Relaxed point defects in In7GaP8 (F-43m)

Each is one defect in a periodic cell, named by the atoms that it adds and removes. Nearby atoms may have rearranged, and its site needn't be the most stable one. Unless it was free, the lattice is the bulk crystal's, which may come from another functional.

One Ga vacancy (Ga3In28P32, net moment 0.5 μB), relaxed in r2SCAN+rVV10:
63
Lattice="0 11.6611 0 -11.6611 0 0 -11.6611 11.6611 11.6611" pbc="T T T"
In -2.996 2.931 0.028
In -8.729 8.663 0.03
In -5.845 5.815 0.057
In -2.899 8.761 0.056
P -1.513 1.431 1.427
P -10.3 4.393 1.37
P -1.423 7.183 1.424
P -10.228 10.148 1.428
P -4.479 10.236 1.423
P -7.265 13.022 1.37
P -4.507 4.316 1.59
P -7.344 7.15 1.592
In -11.656 8.692 2.924
In -8.785 11.626 2.88
In -2.969 11.665 2.924
In -11.697 14.535 2.879
In -2.973 5.797 2.958
In -5.864 8.686 2.959
In -8.729 5.52 3.077
In -6.138 14.596 3.076
P -13.099 4.381 4.376
P -10.148 7.226 4.371
P -7.279 10.222 4.376
P -13.051 10.271 4.419
P -10.267 13.055 4.386
P -4.434 13.174 4.37
P -16.103 7.218 4.595
In -8.554 14.772 5.337
In -8.698 8.712 5.814
Ga -11.644 11.678 5.809
In -14.61 14.623 5.814
P -17.448 5.875 5.867
In -14.528 8.794 5.89
In -17.49 11.687 5.856
In -11.636 17.493 5.856
P -7.338 13.262 7.127
P -10.062 15.985 7.13
P -18.723 7.217 7.212
P -10.231 10.26 7.195
P -13.061 13.091 7.195
P -16.105 16.259 7.211
P -16.014 10.25 7.321
P -13.073 18.969 7.321
In -8.719 11.718 8.66
In -17.525 14.614 8.677
In -11.604 14.603 8.662
In -8.707 17.458 8.678
In -11.597 8.772 8.766
In -14.55 11.724 8.766
In -14.542 17.547 8.801
In -17.435 20.441 8.801
P -16.14 13.086 10.237
P -10.21 13.111 10.157
P -18.944 16.039 10.208
P -21.896 18.843 10.238
P -13.123 21.859 10.201
P -18.921 10.262 10.253
P -13.06 16.063 10.253
P -16.032 18.951 10.279
Ga -17.512 11.649 11.648
In -11.662 11.659 11.644
In -20.426 14.555 11.642
Ga -11.672 17.471 11.649

Si in place of one P atom (Ga8In56P63Si, charge -1), relaxed in r2SCAN+rVV10:
128
Lattice="-11.6611 0 11.6611 0 11.6611 11.6611 -11.6611 11.6611 0" pbc="T T T"
In 0.002 0.002 0.002
P -1.457 1.462 1.462
P -4.37 4.377 1.455
P -7.284 7.292 1.457
P -10.199 10.207 1.46
P -4.37 1.456 4.376
P -7.223 4.438 4.438
P -1.444 4.375 4.374
P -4.431 7.228 4.432
P -10.202 7.292 4.377
P -7.284 10.216 4.373
P -13.053 10.268 4.438
P -10.269 13.051 4.447
Ga -5.828 5.839 5.831
In -8.742 8.758 5.835
Ga -11.662 11.666 5.822
In -14.566 14.579 5.834
P -4.437 4.436 7.224
P -7.229 7.227 7.229
P -10.273 10.274 7.224
P -13.054 13.052 7.229
P -7.285 1.457 7.293
P -10.205 4.377 7.291
P -13.126 7.291 7.292
P -1.459 7.287 7.289
P -16.031 10.198 7.29
P -4.377 10.206 7.285
P -7.302 13.111 7.293
P -10.216 16.022 7.296
In -11.653 8.744 8.74
In -5.834 8.751 8.75
In -14.577 11.665 8.742
In -8.737 11.654 8.742
In -11.665 14.581 8.745
In -8.744 5.834 8.757
In -17.485 14.578 8.756
In -14.574 17.486 8.75
P -10.197 1.462 10.207
P -7.286 4.374 10.215
P -16.028 7.291 10.195
P -4.375 7.287 10.204
P -13.117 10.203 10.201
P -1.457 10.203 10.204
P -10.203 13.116 10.198
P -7.285 16.036 10.194
P -13.054 4.441 10.268
P -10.271 7.23 10.269
P -18.882 10.267 10.269
P -7.225 10.272 10.268
P -16.091 13.05 10.267
P -4.44 13.061 10.262
P -13.048 16.099 10.267
P -10.261 18.884 10.264
In -8.74 8.749 11.65
In -14.569 14.58 11.647
Ga -11.66 5.826 11.66
In -14.577 8.744 11.665
Ga -17.498 11.665 11.659
In -11.659 11.663 11.659
Ga -5.829 11.665 11.659
In -20.405 14.578 11.689
In -8.744 14.579 11.656
In -17.49 17.494 11.682
Ga -11.662 17.5 11.66
In -14.579 20.406 11.669
P -16.094 10.273 13.047
P -10.271 4.455 13.052
P -13.052 7.229 13.051
P -7.304 7.299 13.105
P -10.208 10.201 13.112
P -4.445 10.266 13.058
P -18.87 13.052 13.054
P -13.121 13.114 13.114
P -7.231 13.055 13.058
P -16.019 16.019 13.099
P -10.27 16.096 13.053
P -13.059 18.883 13.062
In -14.565 5.834 14.576
In -11.665 8.746 14.581
In -17.483 8.757 14.576
In -20.404 11.685 14.576
In -14.572 11.651 14.581
In -8.745 11.652 14.578
In -23.295 14.577 14.575
In -17.511 14.596 14.588
In -11.665 14.576 14.578
In -5.831 14.575 14.575
In -20.385 17.463 14.592
In -14.596 17.492 14.575
In -8.746 17.488 14.574
In -17.488 20.385 14.575
In -11.667 20.409 14.575
In -14.574 23.311 14.573
P -10.213 7.293 16.017
P -7.286 10.194 16.038
P -16.025 13.109 16.014
P -13.126 16.036 16.037
P -13.051 10.268 16.097
P -10.265 13.056 16.094
Si -18.883 16.091 16.097
P -16.081 18.899 16.106
In -14.571 8.751 17.489
In -17.488 11.684 17.492
Ga -11.663 11.665 17.493
In -20.392 14.595 17.463
In -14.598 14.575 17.493
In -8.746 14.575 17.49
In -23.303 17.496 17.495
Ga -17.509 17.486 17.472
In -11.668 17.493 17.494
In -20.41 20.385 17.495
In -14.572 20.409 17.476
In -17.492 23.315 17.493
P -10.265 10.267 18.879
P -13.059 13.062 18.884
P -16.094 16.112 18.886
P -18.877 18.896 18.898
In -14.578 11.667 20.405
In -17.486 14.576 20.383
In -11.668 14.575 20.412
In -20.409 17.494 20.388
In -14.576 17.47 20.404
In -23.313 20.406 20.405
In -17.505 20.408 20.407
In -20.408 23.311 20.41
In -14.573 14.574 23.312
In -17.49 17.494 23.313
In -20.407 20.409 23.314

Si in place of one P atom (Ga8In56P63Si, charge +1), relaxed in r2SCAN+rVV10:
128
Lattice="-11.6611 0 11.6611 0 11.6611 11.6611 -11.6611 11.6611 0" pbc="T T T"
In 0 -0.001 0
In -2.913 2.913 -0.001
In -5.828 5.831 0.006
P -1.454 1.462 1.461
P -4.371 4.378 1.464
P -7.288 7.293 1.464
P -10.21 10.2 1.453
In -5.833 2.914 2.92
In -8.743 5.823 2.921
In -2.91 5.832 2.921
In -5.826 8.745 2.922
In -8.754 11.658 2.913
P -4.37 1.46 4.376
P -7.223 4.44 4.442
P -1.452 4.374 4.377
P -4.431 7.231 4.438
P -10.203 7.293 4.375
P -7.29 10.212 4.377
P -13.054 10.271 4.438
P -10.281 13.04 4.441
In -8.745 2.914 5.829
In -11.662 5.832 5.836
Ga -5.83 5.837 5.83
In -8.746 8.745 5.839
In -14.569 8.755 5.833
In -17.49 11.659 5.834
Ga -11.668 11.653 5.833
In -5.827 11.66 5.837
In -8.724 14.528 5.803
In -14.575 14.576 5.837
P -4.438 4.441 7.223
P -7.226 7.23 7.228
P -10.271 10.271 7.229
P -13.055 13.061 7.228
P -7.288 1.461 7.293
P -10.204 4.378 7.29
P -13.121 7.293 7.295
P -1.45 7.282 7.289
P -16.03 10.219 7.298
P -4.369 10.2 7.291
P -7.29 13.108 7.31
P -10.187 16.031 7.283
In -8.746 5.835 8.748
In -5.835 8.744 8.748
In -17.487 14.578 8.746
In -11.662 14.566 8.747
In -14.578 17.481 8.742
In -14.567 5.812 8.76
In -11.657 8.74 8.75
In -17.493 8.753 8.757
In -8.748 11.64 8.758
In -14.573 11.668 8.754
P -10.203 1.462 10.202
P -7.288 4.378 10.205
P -16.031 7.294 10.208
P -4.371 7.288 10.205
P -13.116 10.215 10.213
P -1.456 10.205 10.205
P -10.198 13.13 10.209
P -7.286 16.04 10.21
P -13.05 4.438 10.274
P -10.266 7.233 10.268
P -18.889 10.271 10.271
P -7.221 10.272 10.271
P -16.1 13.064 10.271
P -4.432 13.061 10.267
P -13.056 16.108 10.27
P -10.265 18.888 10.264
In -8.752 2.917 11.67
Ga -11.665 5.832 11.658
In -5.839 5.834 11.667
In -14.574 8.74 11.672
In -8.75 8.756 11.652
Ga -17.491 11.65 11.654
In -11.664 11.668 11.668
Ga -5.828 11.667 11.66
In -14.582 14.571 11.661
In -8.739 14.58 11.677
Ga -11.657 17.497 11.665
In -14.576 20.405 11.669
In -8.745 20.402 11.658
P -10.28 4.453 13.04
P -18.891 13.038 13.037
P -13.056 7.231 13.06
P -7.302 7.312 13.106
P -10.209 10.22 13.121
P -16.097 10.273 13.058
P -4.435 10.274 13.053
P -13.124 13.134 13.13
P -7.223 13.058 13.062
P -16.049 16.043 13.134
P -10.267 16.105 13.06
P -13.058 18.887 13.057
In -11.666 8.748 14.579
In -14.574 11.644 14.58
In -8.741 11.663 14.584
In -17.523 14.531 14.577
In -23.304 14.577 14.576
In -11.652 14.581 14.586
In -20.391 17.458 14.574
In -14.581 17.501 14.589
In -17.481 20.397 14.577
In -11.668 20.403 14.579
In -14.573 23.314 14.577
P -10.207 7.303 16.022
P -7.283 10.203 16.039
P -16.03 13.12 16.033
P -13.119 16.043 16.038
P -13.057 10.273 16.1
P -10.265 13.059 16.1
Si -18.882 16.129 16.108
P -16.078 18.911 16.111
In -14.569 8.741 17.49
Ga -11.665 11.665 17.493
In -14.585 14.583 17.501
In -23.303 17.485 17.485
Ga -17.485 17.497 17.496
In -20.404 20.394 17.502
P -10.27 10.272 18.885
P -13.059 13.06 18.886
P -16.082 16.113 18.904
P -18.874 18.91 18.908
In -14.575 11.664 20.408
In -17.481 14.581 20.404
In -11.669 14.574 20.407
In -20.395 17.497 20.404
In -23.315 20.405 20.407
In -20.408 23.312 20.408

Si in place of one P atom (Ga8In56P63Si, atomic moments summing to 0.6 μB), relaxed in r2SCAN+rVV10:
128
Lattice="-11.6611 0 11.6611 0 11.6611 11.6611 -11.6611 11.6611 0" pbc="T T T"
In -0.001 0.002 0.001
In -5.829 5.832 0.001
P -1.455 1.463 1.462
P -4.373 4.376 1.46
P -7.288 7.291 1.461
P -10.208 10.202 1.455
In -5.834 2.914 2.918
In -8.745 5.824 2.919
In -8.751 11.664 2.915
P -4.372 1.457 4.374
P -7.223 4.439 4.441
P -1.452 4.374 4.376
P -4.431 7.23 4.436
P -10.204 7.291 4.375
P -7.288 10.21 4.376
P -13.055 10.269 4.437
P -10.28 13.04 4.441
In -11.665 5.832 5.834
Ga -5.83 5.839 5.83
In -8.747 8.748 5.837
In -14.571 8.754 5.828
Ga -11.668 11.656 5.829
In -14.576 14.578 5.834
P -4.438 4.44 7.223
P -7.227 7.23 7.228
P -10.272 10.27 7.227
P -13.057 13.059 7.226
P -7.289 1.457 7.291
P -10.206 4.375 7.289
P -13.122 7.291 7.293
P -1.45 7.282 7.285
P -16.032 10.212 7.294
P -4.373 10.203 7.287
P -7.294 13.106 7.306
P -10.195 16.029 7.284
In -5.828 2.917 8.746
In -8.747 5.833 8.749
In -2.916 5.825 8.743
In -11.658 8.742 8.748
In -5.834 8.746 8.749
In -2.916 11.664 8.746
In -11.663 14.57 8.746
In -14.57 5.813 8.755
In -17.497 8.752 8.754
In -8.745 11.642 8.754
In -14.574 11.666 8.75
P -10.203 1.461 10.204
P -7.288 4.376 10.207
P -16.032 7.291 10.204
P -4.374 7.285 10.206
P -13.116 10.21 10.21
P -1.457 10.205 10.205
P -10.2 13.125 10.206
P -7.286 16.037 10.206
P -13.053 4.438 10.272
P -10.267 7.231 10.266
P -18.888 10.269 10.269
P -7.221 10.27 10.269
P -16.099 13.06 10.267
P -4.434 13.061 10.264
P -13.056 16.105 10.269
P -10.264 18.887 10.263
Ga -11.666 5.833 11.657
In -5.84 5.835 11.673
In -14.577 8.741 11.669
In -8.748 8.755 11.652
Ga -17.494 11.655 11.654
In -11.662 11.667 11.666
Ga -5.828 11.667 11.658
In -20.413 14.582 11.675
In -14.579 14.571 11.659
In -8.742 14.58 11.671
Ga -11.659 17.5 11.663
In -14.578 20.407 11.667
P -10.282 4.454 13.04
P -18.889 13.039 13.039
P -13.058 7.23 13.058
P -7.304 7.308 13.107
P -10.208 10.213 13.12
P -16.099 10.27 13.054
P -4.438 10.271 13.053
P -13.122 13.125 13.127
P -7.225 13.056 13.059
P -16.043 16.035 13.126
P -10.269 16.103 13.057
P -13.06 18.886 13.058
In -14.572 5.832 14.58
In -17.487 8.748 14.58
In -11.669 8.75 14.579
In -14.574 11.644 14.581
In -8.743 11.661 14.582
In -17.522 14.543 14.582
In -23.303 14.581 14.576
In -11.655 14.58 14.583
In -20.395 17.462 14.578
In -14.586 17.499 14.586
In -17.485 20.395 14.575
In -11.669 20.406 14.578
In -14.575 23.314 14.575
P -10.209 7.302 16.017
P -7.286 10.199 16.037
P -16.026 13.113 16.029
P -13.121 16.038 16.037
P -13.055 10.27 16.101
P -10.266 13.057 16.099
Si -18.881 16.122 16.105
P -16.08 18.908 16.108
In -14.571 8.745 17.491
In -17.49 11.667 17.496
Ga -11.665 11.666 17.494
In -20.389 14.542 17.464
In -14.589 14.582 17.501
In -8.746 14.576 17.49
In -23.302 17.491 17.483
Ga -17.49 17.497 17.493
In -20.408 20.393 17.498
In -17.493 23.319 17.493
P -10.27 10.269 18.883
P -13.061 13.06 18.886
P -16.085 16.113 18.9
P -18.876 18.907 18.905
In -17.483 14.581 20.398
In -11.67 14.575 20.409
In -20.398 17.496 20.399
In -23.316 20.406 20.406
In -20.41 23.312 20.408
In -14.574 14.576 23.319
In -20.406 20.405 23.318

One interstitial H atom (Ga2HIn14P16), relaxed in r2SCAN+rVV10 with the lattice free:
33
Lattice="-5.842 -0.037 5.8702 0.0163 -0.0521 11.7566 -11.6623 11.7093 11.6884" pbc="T T T"
In -2.876 0.051 2.926
In -2.927 2.912 5.825
P -4.453 4.422 7.228
In -2.903 -0.04 8.735
In -5.836 2.9 8.744
P -4.412 1.396 10.239
P -7.302 4.344 10.227
P -10.206 7.149 10.366
Ga -5.86 0.057 11.591
In -5.811 5.791 11.678
P -7.234 1.352 13.088
P -7.324 7.241 13.123
P -10.216 10.225 13.139
P -4.363 4.336 13.162
In -5.839 2.872 14.626
In -8.781 5.765 14.618
In -11.679 8.74 14.6
P -4.391 1.402 16.115
P -10.23 7.262 16.078
P -13.061 10.295 16.113
P -7.225 4.407 16.156
In -8.735 2.853 17.544
In -8.746 8.689 17.547
In -14.565 8.769 17.546
Ga -5.824 5.758 17.603
P -7.281 1.391 19.031
P -7.224 7.195 18.972
H -11.061 9.793 19.563
In -8.721 5.751 20.488
In -11.951 8.334 20.855
P -13.157 10.212 21.981
P -15.964 10.475 24.611
In -17.47 11.618 29.287

One interstitial H atom (Ga4HIn28P32, charge +1), loosely relaxed in r2SCAN+rVV10:
65
Lattice="0 11.6611 0 -11.6611 0 0 0 0 11.6611" pbc="T T T"
In -5.813 5.843 0.011
In -2.902 8.756 0.007
P -7.244 1.346 1.345
P -1.462 1.452 1.449
P -10.302 4.418 1.357
P -1.394 7.227 1.398
P -4.43 10.267 1.394
P -4.365 4.379 1.466
P -7.277 7.296 1.463
P -10.207 10.192 1.452
In -5.794 2.809 2.808
In -8.829 5.866 2.823
In -2.912 0.001 2.912
In 0 2.903 2.905
In -2.882 5.819 2.918
In -11.656 8.742 2.915
In -5.839 8.78 2.914
In -8.757 11.658 2.904
P -7.505 4.137 4.169
P -10.321 1.338 4.425
P -4.363 1.466 4.38
P -1.422 4.386 4.378
P -10.186 7.295 4.382
P -4.393 7.27 4.424
P -7.275 10.236 4.377
P -1.393 10.266 4.417
H -6.675 4.907 4.997
In -5.812 0.017 5.839
In -2.881 2.928 5.808
In -11.636 5.844 5.84
In -8.734 8.784 5.812
In -2.867 8.788 5.844
Ga -0.028 11.634 5.838
In -8.853 2.801 5.874
Ga -5.486 6.176 6.172
P -1.4 1.397 7.222
P -10.264 10.266 7.224
P -7.281 1.457 7.3
P -10.197 4.376 7.3
P -4.386 4.428 7.273
P -7.234 7.272 7.27
P -1.442 7.291 7.294
P -4.365 10.212 7.293
In -0.005 2.911 8.745
In -8.748 11.655 8.748
In -2.909 0.017 8.753
In -5.843 2.921 8.773
In -8.738 5.817 8.774
In -2.864 5.847 8.792
In -11.641 8.75 8.753
In -5.813 8.79 8.788
P -10.21 1.451 10.196
P -7.278 4.381 10.232
P -4.365 7.294 10.215
P -1.452 10.206 10.201
P -4.444 1.39 10.271
P -1.39 4.419 10.273
P -10.27 7.213 10.271
P -7.239 10.262 10.27
In -8.753 2.907 11.649
Ga -5.833 11.635 11.644
In -2.919 2.911 11.655
Ga -0.018 5.825 11.653
In -8.748 8.739 11.654
In -11.657 11.659 11.658

One interstitial H atom (Ga8HIn56P64, charge -1), relaxed in r2SCAN+rVV10:
129
Lattice="-11.6611 0 11.6611 0 11.6611 11.6611 -11.6611 11.6611 0" pbc="T T T"
P -1.459 1.448 1.44
P -4.367 4.381 1.447
P -10.215 10.201 1.439
P -7.282 7.295 1.45
In -5.828 2.921 2.909
In -0.027 2.916 2.911
In -8.74 5.829 2.908
In -8.743 11.63 2.91
P -4.365 1.462 4.365
P -7.215 4.445 4.433
P -1.459 4.388 4.381
P -4.424 7.237 4.435
P -10.197 7.294 4.366
P -7.272 10.202 4.381
P -13.044 10.278 4.428
P -10.25 13.071 4.418
In -8.738 2.92 5.823
In -2.913 2.927 5.831
In -11.655 5.829 5.825
Ga -5.822 5.844 5.828
In -8.734 8.749 5.832
In -14.565 8.754 5.815
Ga -11.646 11.682 5.813
In -8.745 14.579 5.856
P -4.43 4.444 7.219
P -7.22 7.236 7.223
P -10.26 10.279 7.21
P -13.047 13.067 7.215
P -7.285 1.457 7.283
P -10.203 4.375 7.282
P -13.111 7.295 7.28
P -1.433 7.294 7.263
P -16.027 10.211 7.278
P -4.371 10.232 7.258
P -7.273 13.111 7.288
P -10.215 16.05 7.288
In -5.819 2.914 8.735
In -8.742 5.835 8.738
In -2.898 5.841 8.727
In -11.644 8.753 8.735
In -5.815 8.762 8.728
In -14.565 11.672 8.735
In -8.733 11.654 8.741
In -11.663 14.588 8.743
In -8.762 0.029 8.77
In -11.626 2.895 8.77
P -13.054 4.439 10.246
P -7.256 4.399 10.16
P -16.02 7.299 10.19
P -4.353 7.306 10.183
P -13.108 10.211 10.195
P -1.429 10.231 10.199
P -18.881 10.263 10.243
P -10.197 13.123 10.194
P -7.28 16.041 10.196
P -10.109 1.548 10.27
P -10.27 7.228 10.262
P -7.216 10.268 10.259
P -16.091 13.048 10.261
P -4.424 13.055 10.253
P -13.052 16.105 10.259
P -10.267 18.898 10.254
In -11.611 0.049 11.626
In -17.481 5.842 11.649
In -2.898 8.762 11.644
Ga -17.478 11.618 11.646
Ga -11.702 5.848 11.651
In -5.822 5.836 11.652
In -14.566 8.753 11.665
In -8.742 8.75 11.653
In -11.655 11.665 11.661
Ga -5.823 11.667 11.651
In -14.567 14.576 11.652
In -8.74 14.582 11.658
Ga -11.661 17.505 11.651
In -20.262 14.718 11.835
P -10.383 4.456 13.042
P -16.075 10.264 13.049
P -4.431 10.269 13.043
P -18.869 12.935 13.037
P -7.22 13.061 13.049
P -10.265 16.108 13.044
P -13.055 18.897 13.049
P -13.06 7.249 13.055
P -7.262 7.323 13.092
P -10.203 10.208 13.114
P -13.113 13.119 13.116
P -15.993 16.061 13.087
H -19.099 15.863 13.269
In -17.665 14.716 14.434
In -20.277 17.327 14.446
In -14.569 5.842 14.57
In -11.632 8.726 14.595
In -17.475 8.753 14.569
In -5.821 8.751 14.573
In -14.6 11.691 14.592
In -8.74 11.665 14.571
In -2.912 11.653 14.561
In -11.652 14.582 14.569
In -14.568 17.496 14.574
In -11.663 20.409 14.565
P -16.101 13.21 15.939
P -10.122 7.233 15.952
P -7.284 10.207 16.033
P -13.112 16.036 16.033
P -13.045 10.282 16.079
P -10.259 13.062 16.09
P -16.092 18.89 16.101
P -18.875 16.118 16.213
In -11.616 5.864 17.444
In -17.459 11.711 17.44
In -8.765 8.726 17.463
In -14.558 8.764 17.48
Ga -11.66 11.67 17.489
In -5.83 11.665 17.485
In -14.601 14.557 17.457
Ga -17.483 17.51 17.532
P -10.25 10.283 18.874
P -13.047 13.079 18.876
P -16.078 16.101 18.883
P -18.886 18.91 18.89
In -11.648 8.764 20.387
In -14.558 11.669 20.387
In -17.475 14.581 20.397
In -20.402 17.504 20.399
In -14.566 17.482 20.397
In -17.495 20.414 20.397
In -14.568 14.581 23.305
In -20.401 20.414 23.306

Zn in place of one In atom (Ga4In27P32Zn, charge -1), loosely relaxed in r2SCAN+rVV10:
64
Lattice="0 11.6611 0 -11.6611 0 0 0 0 11.6611" pbc="T T T"
In -2.878 2.877 0.013
Ga -0.004 5.826 0.004
In -8.788 8.782 0.014
Ga -5.836 11.657 0.002
Zn -0.011 11.651 0.006
P -7.234 1.393 1.394
P -1.367 1.371 1.36
P -10.267 4.425 1.393
P -4.363 4.365 1.449
P -1.394 7.238 1.389
P -10.29 10.295 1.361
P -4.425 10.269 1.389
P -7.298 7.3 1.45
In -2.873 0.03 2.87
In -5.833 2.913 2.906
In -0.02 2.874 2.872
In -8.75 5.829 2.906
In -2.909 5.843 2.904
In -11.629 8.786 2.87
In -5.817 8.753 2.906
In -8.787 11.642 2.873
P -10.274 1.388 4.431
P -4.367 1.45 4.363
P -7.231 4.432 4.432
P -1.456 4.363 4.358
P -4.442 7.218 4.437
P -10.211 7.294 4.366
P -7.297 10.208 4.359
P -1.392 10.267 4.421
In -5.832 0 5.829
In -8.754 2.908 5.822
In -2.911 2.911 5.831
Ga -5.837 5.825 5.832
In -0.001 5.827 5.828
In -8.749 8.752 5.83
In -2.909 8.752 5.813
Ga -0.005 11.656 5.83
P -1.397 1.392 7.23
P -4.435 4.433 7.226
P -7.229 7.226 7.226
P -10.269 10.264 7.23
P -7.304 1.447 7.299
P -10.215 4.357 7.3
P -1.454 7.298 7.292
P -4.363 10.206 7.293
In -5.825 2.908 8.748
In -8.753 5.835 8.748
In -2.908 5.828 8.746
In -5.835 8.752 8.746
In -8.792 0.021 8.787
In -11.639 2.868 8.788
In -0.019 8.783 8.781
In -2.879 11.644 8.781
P -7.302 4.357 10.209
P -4.367 7.294 10.206
P -10.309 1.351 10.304
P -4.436 1.388 10.271
P -1.394 4.427 10.265
P -10.275 7.224 10.269
P -7.236 10.265 10.266
P -1.367 10.296 10.283
In -8.791 2.868 11.633
In -2.874 8.789 11.626
In -5.833 5.831 11.657

Zn in place of one In atom (Ga4In27P32Zn, charge +1), loosely relaxed in r2SCAN+rVV10:
64
Lattice="0 11.6611 0 -11.6611 0 0 0 0 11.6611" pbc="T T T"
In -2.894 2.888 0.025
In -5.691 5.973 0.014
In -8.773 8.766 0.024
In -8.483 3.178 0.193
Zn -11.6 0.063 0.638
P -7.243 1.351 1.375
P -10.31 4.418 1.376
P -1.347 7.273 1.353
P -4.385 10.314 1.353
P -1.501 1.426 1.544
P -4.365 4.372 1.46
P -7.288 7.3 1.463
P -10.237 10.159 1.543
In -5.856 2.929 2.911
In -0.024 2.897 2.947
In -8.731 5.806 2.91
In -2.908 5.892 2.868
In -5.766 8.757 2.87
In -8.765 11.635 2.945
In -2.981 0.02 3.005
In -11.641 8.678 3.004
P -1.453 4.436 4.345
P -7.225 10.21 4.347
P -10.265 1.395 4.437
P -4.482 1.461 4.428
P -10.2 7.178 4.428
P -4.441 7.22 4.427
P -1.424 10.236 4.431
P -7.248 4.413 4.46
In -2.974 2.997 5.744
In -8.665 8.687 5.743
Ga -5.833 5.828 5.83
In -2.93 8.733 5.827
Ga -0.022 11.64 5.773
In -5.915 0.013 5.936
In -8.764 2.897 5.861
In -11.654 5.748 5.935
P -1.457 1.435 7.057
P -10.227 10.204 7.056
P -4.446 4.455 7.238
P -7.207 7.214 7.238
P -1.468 7.284 7.303
P -4.38 10.195 7.302
P -7.417 1.428 7.427
P -10.236 4.244 7.423
In -2.919 0.088 8.631
In -11.574 8.743 8.632
In -5.821 2.9 8.738
In -8.765 5.839 8.734
In -0.133 2.737 8.794
In -2.912 5.831 8.771
In -5.83 8.747 8.771
In -8.923 11.526 8.793
P -1.029 10.633 9.957
P -11.061 0.6 10.137
P -7.179 4.484 10.182
P -4.198 7.463 10.23
P -4.415 1.398 10.251
P -1.402 4.404 10.278
P -10.263 7.246 10.25
P -7.256 10.259 10.278
Ga -5.814 -0.001 11.61
Ga -0.001 5.847 11.609
In -2.631 9.029 11.631
